Relaxed surfaces of NiSn (C2/m)

Miller indices refer to the conventional cell with roughly a = 12.4 Å, b = 4.1 Å, c = 5.2 Å, beta = 103.6°. A slab's termination, or an adsorbate's site, needn't be the most stable one. Unless it was free, the lattice is the bulk crystal's, which may come from another functional.

A (100) slab (8 Ni and 8 Sn atoms), relaxed in RPBE with the first 11 atoms held:
16
Lattice="4.1759 0 0 0 5.2824 0 0 0 25.604" pbc="T T F"
Sn 0 3.757 5.786
Ni 0 1.229 6.603
Ni 2.088 2.706 7.387
Sn 2.088 0.041 7.57
Sn 0 2.578 8.964
Ni 2.088 1.294 9.93
Ni 2.088 3.935 9.93
Sn 0 0.011 10.897
Sn 2.088 2.518 12.207
Ni 2.088 5.16 12.58
Ni 0 1.364 13.598
Sn 0 4.021 13.979
Sn 2.088 1.173 15.375
Ni 0 2.587 16.121
Ni 0 5.177 16.265
Sn 2.088 3.823 17.205

A (100) slab with H added as an adsorbate (1 H, 16 Ni and 16 Sn atoms), relaxed in RPBE with the first 22 atoms held:
33
Lattice="4.1759 5.2824 0 -4.1759 5.2824 0 0 0 25.604" pbc="T T F"
Sn 0 3.757 5.786
Sn 0 9.039 5.786
Ni 0 1.229 6.603
Ni 0 6.511 6.603
Ni -2.088 2.706 7.387
Ni 2.088 2.706 7.387
Sn -2.088 5.323 7.57
Sn 2.088 5.323 7.57
Sn 0 2.578 8.964
Sn 0 7.86 8.964
Ni -2.088 3.935 9.93
Ni 2.088 3.935 9.93
Ni -2.088 6.577 9.93
Ni 2.088 6.577 9.93
Sn 0 0.011 10.897
Sn 0 5.293 10.897
Sn -2.088 7.8 12.207
Sn 2.088 7.8 12.207
Ni -2.088 5.16 12.58
Ni 2.088 5.16 12.58
Ni 0 1.364 13.598
Ni 0 6.646 13.598
Sn 0 3.993 14.004
Sn 0 9.325 14.017
Sn -2.063 6.453 15.325
Sn 2.062 6.453 15.324
Ni 0 7.893 16.144
Ni 0 2.528 16.25
Ni 0 5.156 16.277
Ni -0.001 10.516 16.392
Sn -2.094 3.83 17.224
Sn 2.093 3.83 17.224
H -0.001 1.294 17.33

A (100) slab with H added as an adsorbate (1 H, 16 Ni and 16 Sn atoms), relaxed in RPBE with the first 22 atoms held:
33
Lattice="4.1759 5.2824 0 -4.1759 5.2824 0 0 0 25.604" pbc="T T F"
Sn -2.088 3.817 5.904
Sn 2.088 3.817 5.904
Ni 0 5.167 6.85
Ni 0 10.449 6.85
Ni 0 2.581 6.987
Ni 0 7.863 6.987
Sn -2.088 6.449 7.733
Sn 2.088 6.449 7.733
Sn 0 4.006 9.134
Sn 0 9.289 9.134
Ni 0 1.364 9.506
Ni 0 6.646 9.506
Ni -2.088 5.16 10.524
Ni 2.088 5.16 10.524
Sn -2.088 7.8 10.897
Sn 2.088 7.8 10.897
Sn 0 0.011 12.207
Sn 0 5.293 12.207
Ni -2.088 3.935 13.174
Ni 2.088 3.935 13.174
Ni -2.088 6.577 13.174
Ni 2.088 6.577 13.174
Sn 0.006 2.618 14.143
Sn 0 7.883 14.15
Sn -2.095 5.295 15.465
Sn 2.135 5.319 15.571
Ni -2.081 2.693 15.747
Ni 2.114 2.712 15.794
Ni 0.056 1.338 16.5
Ni 0.012 6.493 16.464
H 1.43 2.036 17.103
Sn -0.152 3.867 17.439
Sn 0.074 9.048 17.362

A (100) slab with H added as an adsorbate (1 H, 16 Ni and 16 Sn atoms), relaxed in RPBE with the first 22 atoms held:
33
Lattice="4.1759 5.2824 0 -4.1759 5.2824 0 0 0 25.604" pbc="T T F"
Sn -2.088 3.817 5.904
Sn 2.088 3.817 5.904
Ni 0 5.167 6.85
Ni 0 10.449 6.85
Ni 0 2.581 6.987
Ni 0 7.863 6.987
Sn -2.088 6.449 7.733
Sn 2.088 6.449 7.733
Sn 0 4.006 9.134
Sn 0 9.289 9.134
Ni 0 1.364 9.506
Ni 0 6.646 9.506
Ni -2.088 5.16 10.524
Ni 2.088 5.16 10.524
Sn -2.088 7.8 10.897
Sn 2.088 7.8 10.897
Sn 0 0.011 12.207
Sn 0 5.293 12.207
Ni -2.088 3.935 13.174
Ni 2.088 3.935 13.174
Ni -2.088 6.577 13.174
Ni 2.088 6.577 13.174
Sn -0.007 2.606 14.151
Sn 0.007 7.889 14.151
Sn -2.088 5.271 15.43
Sn 2.088 5.372 15.603
Ni -2.088 2.69 15.796
Ni 2.088 2.766 15.759
Ni 0.106 1.298 16.517
Ni -0.106 6.58 16.517
H -2.088 7.168 17.043
Sn -0.097 3.856 17.389
Sn 0.097 9.139 17.389
